Relaxed point defects in LuBO3 (C2/c)

Each is one defect in a periodic cell, named by the atoms that it adds and removes. Nearby atoms may have rearranged, and its site needn't be the most stable one. Unless it was free, the lattice is the bulk crystal's, which may come from another functional.

One interstitial Li atom (B18LiLu18O54, charge +1), relaxed in r2SCAN:
91
Lattice="-1.9133 3.2236 -8.7208 -11.1465 0 -0.0171 -5.5733 9.6709 -0.0086" pbc="T T T"
O -11.947 3.75 -7.868
O -6.436 7 -7.864
O -12.004 10.252 -7.882
O -8.549 3.583 -7.786
O -4.771 3.847 -7.774
O -14.018 6.865 -7.82
O -10.379 7.061 -7.787
O -8.43 10.064 -7.821
O -15.936 10.42 -7.754
B -12.589 3.429 -6.605
B -8.435 4.336 -6.564
O -7.198 5.15 -6.583
B -7.038 6.663 -6.594
O -8.388 7.311 -6.565
B -13.985 7.579 -6.575
O -12.754 8.427 -6.589
O -15.22 8.472 -6.571
B -12.595 9.922 -6.605
O -13.941 10.574 -6.572
B -8.395 10.768 -6.571
O -7.162 11.612 -6.588
O -9.612 11.654 -6.556
Li -10.232 2.676 -6.54
B -4.158 3.473 -6.527
O -2.767 4.099 -6.54
O -9.652 5.211 -6.543
B -9.764 6.698 -6.533
B -15.306 9.95 -6.547
O -11.859 3.726 -5.399
O -11.961 10.265 -5.355
O -8.491 3.582 -5.337
O -4.747 3.835 -5.258
O -13.985 6.874 -5.325
O -6.401 7.007 -5.348
O -10.344 7.06 -5.26
O -8.383 10.07 -5.314
O -15.901 10.372 -5.291
Lu -6.507 4.843 -4.372
Lu -13.942 4.89 -4.395
Lu -4.696 8.008 -4.378
Lu -12.092 8.071 -4.4
Lu -8.366 8.083 -4.394
Lu -10.253 11.237 -4.391
Lu -8.312 1.621 -4.345
Lu -10.263 4.818 -4.33
Lu -6.559 11.246 -4.337
O -2.697 2.64 -3.517
O -8.284 5.832 -3.514
O -13.863 9.081 -3.547
O -10.232 9.261 -3.455
O -6.622 2.624 -3.423
O -10.255 2.82 -3.427
O -12.208 5.818 -3.437
O -4.668 6.031 -3.443
O -6.639 9.058 -3.429
B -14.437 9.407 -2.254
O -11.461 1.232 -2.183
O -9.002 1.236 -2.217
B -10.234 2.105 -2.199
O -4.635 2.33 -2.205
B -5.993 2.968 -2.172
B -3.283 2.972 -2.238
O -5.87 4.46 -2.18
O -3.414 4.462 -2.216
B -4.643 5.318 -2.189
O -10.227 5.558 -2.183
B -11.591 6.189 -2.185
B -8.859 6.19 -2.23
O -11.446 7.68 -2.222
O -8.986 7.684 -2.222
B -10.214 8.548 -2.213
O -15.801 8.771 -2.235
B -6.012 9.409 -2.175
O -2.65 2.615 -0.987
O -8.226 5.831 -0.992
O -13.803 9.037 -1.033
O -6.579 2.61 -0.897
O -10.216 2.795 -0.932
O -12.193 5.859 -0.908
O -4.614 6.008 -0.931
O -6.592 9.059 -0.897
O -10.209 9.246 -0.95
Lu -8.357 1.652 -0.067
Lu -4.64 7.998 -0.071
Lu -12.074 8.074 -0.082
Lu -4.582 1.569 -0.033
Lu -0.946 1.641 -0.004
Lu -10.184 4.8 -0.027
Lu -2.774 4.792 -0.028
Lu -6.526 4.855 -0.014
Lu -8.338 8.035 -0.03

One interstitial Li atom (B18LiLu18O54, charge -1), relaxed in r2SCAN:
91
Lattice="-1.9133 3.2236 -8.7208 -11.1465 0 -0.0171 -5.5733 9.6709 -0.0086" pbc="T T T"
Lu -8.421 8.135 -8.722
O -11.993 3.835 -7.9
O -14.056 6.84 -7.853
O -6.442 7.047 -7.847
O -10.396 7.138 -7.809
O -8.424 10.129 -7.825
O -15.949 10.292 -7.797
O -11.985 10.384 -7.799
O -8.32 3.565 -7.738
O -4.947 3.766 -7.672
Li -6.558 2.676 -6.857
O -2.822 4.129 -6.661
O -9.668 5.245 -6.68
O -12.764 8.392 -6.718
B -12.61 3.505 -6.63
B -8.469 4.381 -6.552
B -9.78 6.729 -6.574
B -7.048 6.719 -6.56
O -8.417 7.359 -6.573
B -13.986 7.551 -6.607
O -15.21 8.427 -6.557
B -12.609 9.853 -6.59
O -13.954 10.53 -6.591
O -7.157 11.685 -6.592
B -4.157 3.498 -6.486
O -7.217 5.223 -6.543
B -15.334 9.923 -6.534
B -8.385 10.809 -6.544
O -9.611 11.67 -6.509
O -12.02 3.886 -5.379
O -13.925 6.863 -5.352
O -6.426 7.118 -5.351
O -8.646 3.737 -5.285
O -10.371 7.03 -5.288
O -11.981 10.015 -5.317
O -8.306 10.073 -5.339
O -15.927 10.283 -5.284
O -4.597 3.946 -5.181
Lu -8.254 1.729 -4.483
Lu -0.967 1.621 -4.379
Lu -4.918 1.685 -4.418
Lu -6.582 4.58 -4.431
Lu -10.311 4.841 -4.385
Lu -13.92 4.885 -4.375
Lu -12.119 8.033 -4.376
Lu -4.71 8.011 -4.361
Lu -8.358 8.119 -4.394
O -2.682 2.65 -3.483
O -8.295 5.859 -3.535
O -13.873 9.051 -3.516
O -10.255 9.271 -3.467
O -10.315 2.86 -3.446
O -12.235 5.851 -3.38
O -4.6 6.072 -3.407
O -6.642 9.066 -3.403
O -6.728 2.605 -3.209
O -9.009 1.269 -2.258
B -8.853 6.212 -2.27
B -14.447 9.451 -2.272
O -11.46 1.252 -2.205
B -10.235 2.121 -2.248
O -4.66 2.358 -2.183
B -3.289 2.969 -2.23
O -5.869 4.49 -2.156
O -3.412 4.467 -2.171
B -4.638 5.354 -2.188
O -10.228 5.584 -2.207
B -11.585 6.217 -2.166
O -11.457 7.708 -2.186
O -8.992 7.71 -2.223
B -10.222 8.596 -2.219
O -15.807 8.805 -2.192
B -6.015 9.437 -2.172
B -6.002 3.006 -2.069
O -2.678 2.586 -0.966
O -10.209 2.811 -0.958
O -8.234 5.862 -1.002
O -13.804 9.12 -1.003
O -10.204 9.283 -0.955
O -12.159 5.875 -0.872
O -4.621 6.052 -0.918
O -6.607 9.112 -0.882
O -6.548 2.67 -0.763
Lu -8.382 1.647 -0.089
Lu -12.081 1.666 -0.066
Lu -10.182 4.8 -0.087
Lu -8.307 8.034 -0.068
Lu -12.145 8.078 -0.063
Lu -4.605 1.628 -0.032
Lu -2.791 4.837 -0.006
Lu -15.75 8.046 -0.039

One interstitial Li atom (B18LiLu18O54, atomic moments summing to 0.6 μB), loosely relaxed in r2SCAN:
91
Lattice="-1.9133 3.2236 -8.7208 -11.1465 0 -0.0171 -5.5733 9.6709 -0.0086" pbc="T T T"
Lu -8.429 8.118 -8.725
O -12.009 3.83 -7.894
O -6.449 7.051 -7.856
O -14.027 6.86 -7.848
O -10.395 7.103 -7.804
O -8.428 10.11 -7.819
O -15.953 10.296 -7.792
O -12.001 10.406 -7.797
O -8.3 3.562 -7.736
O -4.954 3.768 -7.681
Li -6.551 2.676 -6.873
O -12.751 8.423 -6.677
B -12.618 3.496 -6.624
O -2.835 4.127 -6.64
O -9.65 5.221 -6.649
B -9.773 6.716 -6.564
B -7.042 6.714 -6.57
O -8.412 7.348 -6.57
B -13.98 7.568 -6.599
O -15.206 8.438 -6.56
B -12.616 9.888 -6.58
O -13.964 10.556 -6.566
B -8.4 10.802 -6.551
O -7.173 11.674 -6.586
B -4.168 3.49 -6.495
B -8.438 4.372 -6.547
O -7.196 5.22 -6.549
B -15.337 9.932 -6.533
O -9.628 11.664 -6.523
O -12.019 3.873 -5.374
O -8.547 3.717 -5.274
O -13.93 6.874 -5.345
O -10.364 7.027 -5.28
O -6.42 7.09 -5.344
O -11.988 10.123 -5.31
O -8.355 10.086 -5.321
O -15.924 10.283 -5.269
O -4.647 3.899 -5.19
Lu -4.787 1.622 -4.382
Lu -0.969 1.62 -4.379
Lu -8.32 1.702 -4.421
Lu -6.55 4.732 -4.391
Lu -10.299 4.83 -4.39
Lu -13.925 4.886 -4.391
Lu -4.706 8.02 -4.366
Lu -12.113 8.051 -4.388
Lu -8.358 8.108 -4.392
O -2.698 2.634 -3.491
O -10.287 2.842 -3.458
O -8.277 5.861 -3.517
O -13.868 9.07 -3.518
O -10.244 9.273 -3.465
O -12.232 5.849 -3.396
O -4.659 6.049 -3.433
O -6.645 9.069 -3.408
O -6.685 2.622 -3.311
O -9.008 1.267 -2.25
B -8.862 6.209 -2.255
B -14.448 9.444 -2.261
O -11.461 1.257 -2.205
B -10.238 2.122 -2.236
O -4.66 2.355 -2.196
B -3.291 2.978 -2.231
O -5.881 4.481 -2.155
O -3.417 4.473 -2.194
B -4.649 5.346 -2.192
O -10.228 5.576 -2.212
B -11.586 6.214 -2.176
O -11.458 7.707 -2.197
O -8.996 7.705 -2.224
B -10.225 8.585 -2.214
O -15.807 8.802 -2.2
B -6.017 9.439 -2.173
B -6.012 2.994 -2.112
O -2.679 2.605 -0.97
O -10.213 2.816 -0.958
O -8.246 5.858 -0.988
O -13.813 9.112 -0.997
O -10.205 9.281 -0.962
O -12.158 5.873 -0.88
O -4.624 6.05 -0.934
O -6.607 9.113 -0.883
O -6.579 2.639 -0.822
Lu -8.388 1.648 -0.071
Lu -12.085 1.673 -0.057
Lu -10.183 4.801 -0.07
Lu -8.306 8.032 -0.076
Lu -12.147 8.08 -0.067
Lu -4.617 1.629 -0.048
Lu -2.792 4.843 -0.014
Lu -15.76 8.04 -0.04
